Relaxed crystal structures

Ba2Ir2S5 (R-3m), relaxed in r2SCAN:
{"group": "R-3m", "cell": {"a": 3.822, "c": 46.589}, "sites": [["Ba", "6c", 0, 0, 0.3779], ["Ir", "6c", 0, 0, 0.4486], ["S", "3a", 0, 0, 0], ["S", "6c", 0, 0, 0.1387], ["S", "6c", 0, 0, 0.2405]]}

Ba2Ir2S5 (P2/c), relaxed in r2SCAN:
{"group": "P2/c", "cell": {"a": 10.448, "b": 6.187, "c": 6.42, "beta": 83.34}, "sites": [["Ir", "4g", 0.0903, 0.2633, 0.0284], ["S", "4g", 0.1139, 0.3936, 0.3689], ["S", "2e", 0, 0.9505, 0.25], ["S", "4g", 0.3422, 0.2379, 1.0159], ["Ba", "4g", 0.3479, 0.2466, 0.5454]]}

Ba2Ir2S5 (Pca21), relaxed in r2SCAN:
{"group": "Pca2_1", "cell": {"a": 6.189, "b": 42.376, "c": 6.286}, "sites": [["Ir", "4a", 0.9998, 0.0284, 0.5168], ["Ir", "4a", 0.9974, 0.0708, 0.9597], ["S", "4a", 0.8562, 0.0198, 0.8771], ["S", "4a", 0.8551, 0.0793, 0.6014], ["S", "4a", 0.2929, 0.0497, 0.7381], ["Ir", "4a", 0.0007, 0.1271, 0.4638], ["Ir", "4a", 0.0095, 0.1703, 0.034], ["S", "4a", 0.1368, 0.1185, 0.0972], ["S", "4a", 0.1531, 0.1758, 0.3759], ["S", "4a", 0.7042, 0.151, 0.2493], ["S", "4a", 0.9869, 0.2321, 0.0733], ["Ba", "4a", 0.9983, 0.2325, 0.597], ["Ba", "4a", -0.0015, 0.3083, 0.0815], ["S", "4a", 0.0023, 0.3091, 0.5802], ["S", "4a", -0.0008, 0.3849, 0.0798], ["Ba", "4a", 0.0006, 0.3851, 0.5799], ["Ba", "4a", -0.0003, 0.4617, 0.0798], ["S", "4a", 0.0003, 0.4618, 0.5798]]}

Ba2Ir2S5 (P1), relaxed in r2SCAN:
{"group": "P1", "cell": {"a": 7.253, "b": 6.304, "c": 10.933, "alpha": 95.72, "beta": 98.17, "gamma": 90.05}, "sites": [["Ir", "1a", 0, 0.333, 0], ["Ir", "1a", 0.5009, 0.3392, 0], ["Ir", "1a", 0.2505, 0.8394, -0.0033], ["Ir", "1a", 0.7493, 0.8349, 0.0046], ["S", "1a", 0.0277, 0.0151, 0.1061], ["S", "1a", 0.5184, 0.0311, 0.1059], ["S", "1a", 0.2718, 0.5251, 0.1076], ["S", "1a", 0.7761, 0.5179, 0.1114], ["S", "1a", -0.0259, 0.6493, 0.891], ["S", "1a", 0.4786, 0.654, 0.8912], ["S", "1a", 0.2295, 0.1618, 0.8921], ["S", "1a", 0.7269, 0.1386, 0.8967], ["Ba", "1a", 0.0591, 0.3357, 0.3268], ["Ba", "1a", 0.5802, 0.7683, 0.3167], ["Ba", "1a", 0.6821, 0.3942, 0.6838], ["Ba", "1a", 0.16, 0.8309, 0.6748], ["S", "1a", 0.3759, 0.5612, 0.5002], ["S", "1a", 0.8674, 0.0649, 0.5001]]}

BaIr2S4 (P21/m), no spin, relaxed in r2SCAN:
{"group": "P2_1/m", "cell": {"a": 6.329, "b": 7.289, "c": 7.152, "beta": 106.88}, "sites": [["Ir", "2a", 0, 0, 0], ["Ir", "2e", 0.5055, 0.25, 0.0016], ["S", "4f", 0.3884, 0.0017, 0.1668], ["S", "2e", 0.8967, 0.25, 0.1704], ["S", "2e", 0.121, 0.25, 0.8328], ["Ba", "2e", 0.6953, 0.25, 0.5125]]}

Ba2Ir2S5 (P-1), relaxed in r2SCAN:
{"group": "P-1", "cell": {"a": 6.327, "b": 7.198, "c": 40.885, "alpha": 89.97, "beta": 92.88, "gamma": 90.02}, "sites": [["Ba", "2i", 0.6947, 0.25, 0.002], ["Ir", "2i", 0.8604, -0.0003, 0.0842], ["Ir", "2i", 0.8604, 0.4997, 0.0842], ["Ir", "2i", 0.3655, 0.2497, 0.0847], ["Ir", "2i", 0.3552, 0.7497, 0.0838], ["S", "2i", 0.2018, 0.0006, 0.1125], ["S", "2i", 0.2018, 0.4986, 0.1125], ["S", "2i", 0.7104, 0.2496, 0.1132], ["S", "2i", 0.6919, 0.7496, 0.1124], ["S", "2i", 0.5186, -0.0013, 0.056], ["S", "2i", 0.5186, 0.501, 0.056], ["S", "2i", 0.0291, 0.2498, 0.0561], ["S", "2i", 0.0107, 0.7498, 0.0553], ["Ba", "2i", 0.4153, 0.2495, 0.1703], ["Ba", "2i", 0.0258, 0.7494, 0.1668], ["Ir", "2i", 0.5814, -0.001, 0.2536], ["Ir", "2i", 0.5815, 0.4987, 0.2537], ["Ir", "2i", 0.0865, 0.2488, 0.253], ["Ir", "2i", 0.0768, 0.749, 0.2521], ["S", "2i", 0.9266, -0.0028, 0.282], ["S", "2i", 0.9281, 0.5016, 0.2813], ["S", "2i", 0.4247, 0.2478, 0.2809], ["S", "2i", 0.4094, 0.7492, 0.2815], ["S", "2i", 0.2413, -0.001, 0.2245], ["S", "2i", 0.2414, 0.4995, 0.2245], ["S", "2i", 0.7458, 0.2489, 0.2253], ["S", "2i", 0.7321, 0.7489, 0.2244], ["Ba", "2i", 0.1629, 0.2593, 0.3399], ["Ba", "2i", 0.7263, 0.7293, 0.336], ["S", "2i", 0.6851, 0.3244, 0.3547], ["S", "2i", 0.2176, 0.2665, 0.4236], ["S", "2i", 0.7302, 0.7782, 0.4196], ["Ba", "2i", 0.7182, 0.2257, 0.4236], ["Ba", "2i", 0.2306, 0.7122, 0.4243], ["Ba", "2i", 0.2466, 0.2587, 0.5007], ["S", "2i", 0.7471, 0.2722, 0.5026]]}

Ba2Ir2S5 (P3), relaxed in r2SCAN:
{"group": "P3", "cell": {"a": 7.382, "c": 28.453}, "sites": [["Ba", "1a", 0, 0, -0.0005], ["Ba", "1b", "1/3", "2/3", 0], ["Ba", "1c", "2/3", "1/3", 0], ["S", "3d", 0.3426, 0.0012, 0.0706], ["S", "3d", 0.6669, -0.0093, 0.9321], ["Ba", "3d", 0.6884, 0.0008, 0.1354], ["Ba", "3d", 0.3605, 0.0265, 0.8636], ["S", "1a", 0, 0, 0.22], ["S", "3d", 0.4915, 0.0047, 0.2242], ["Ir", "1b", "1/3", "2/3", 0.2616], ["Ir", "3d", 0.8355, 0.6641, 0.2628], ["S", "1c", "2/3", "1/3", 0.3039], ["S", "3d", 0.1673, 0.3364, 0.3019], ["Ba", "1a", 0, 0, 0.3819], ["Ba", "1b", "1/3", "2/3", 0.39], ["S", "1c", "2/3", "1/3", 0.4571], ["S", "3d", 0.1636, 0.3272, 0.4613], ["Ir", "1a", 0, 0, 0.5013], ["Ir", "3d", 0.5014, 0.0028, 0.4994], ["S", "1b", "1/3", "2/3", 0.5379], ["S", "3d", 0.8323, 0.6647, 0.5398], ["Ba", "1c", "2/3", "1/3", 0.6212], ["S", "1b", "1/3", "2/3", 0.7003], ["S", "3d", 0.8364, 0.6699, 0.7015], ["Ir", "1a", 0, 0, 0.7421], ["Ir", "3d", 0.4948, -0.0008, 0.7413], ["S", "1c", "2/3", "1/3", 0.7832], ["S", "3d", 0.1835, 0.3368, 0.7796]]}

Ba2Ir2S5 (P21/m), relaxed in r2SCAN:
{"group": "P2_1/m", "cell": {"a": 11.535, "b": 3.832, "c": 10.777, "beta": 65.04}, "sites": [["Ir", "2e", 0.0709, 0.25, 0.0946], ["Ir", "2e", 0.2611, 0.75, 0.2355], ["S", "2e", 0.6043, 0.75, 0.8652], ["S", "2e", 0.7919, 0.25, 0.952], ["S", "2e", 0.9271, 0.75, 0.1249], ["S", "2e", 0.1105, 0.25, 0.3009], ["S", "2e", 0.3381, 0.75, 0.4202], ["Ba", "2e", 0.1361, 0.25, 0.5695], ["Ba", "2e", 0.4131, 0.25, 0.8278]]}

Ba2Ir2S5 (P21/m), relaxed in r2SCAN:
{"group": "P2_1/m", "cell": {"a": 7.366, "b": 4.646, "c": 25.528, "beta": 98.26}, "sites": [["Ba", "2e", 0.1619, 0.25, 0.3231], ["Ba", "2e", 0.312, 0.25, 0.6239], ["Ba", "2e", 0.7367, 0.25, 0.9728], ["Ba", "2e", 0.7631, 0.25, 0.5262], ["Ir", "2e", 0.3185, 0.25, 0.1343], ["Ir", "2e", 0.3903, 0.25, 0.7832], ["Ir", "2e", 0.8155, 0.25, 0.1333], ["Ir", "2e", 0.8933, 0.25, 0.7844], ["S", "2e", 0.0375, 0.25, 0.0712], ["S", "2e", 0.0944, 0.25, 0.1926], ["S", "2e", 0.1088, 0.25, 0.7217], ["S", "2e", 0.1739, 0.25, 0.8442], ["S", "2e", 0.4631, 0.25, 0.4253], ["S", "2e", 0.5346, 0.25, 0.0717], ["S", "2e", 0.599, 0.25, 0.1943], ["S", "2e", 0.6129, 0.25, 0.7212], ["S", "2e", 0.6691, 0.25, 0.8426], ["S", "2e", 0.9623, 0.25, 0.4251]]}

BaIr2S4 (P21/m), no spin, relaxed in r2SCAN:
{"group": "P2_1/m", "cell": {"a": 7.275, "b": 4.68, "c": 9.074, "beta": 78.38}, "sites": [["Ba", "2e", 0.2297, 0.75, 0.0795], ["Ir", "2e", 0.1551, 0.25, 0.3839], ["Ir", "2e", 0.6536, 0.25, 0.3812], ["S", "2e", 0.9507, 0.25, 0.2029], ["S", "2e", 0.448, 0.25, 0.2042], ["S", "2e", 0.6372, 0.75, 0.4447], ["S", "2e", 0.1398, 0.75, 0.4488]]}
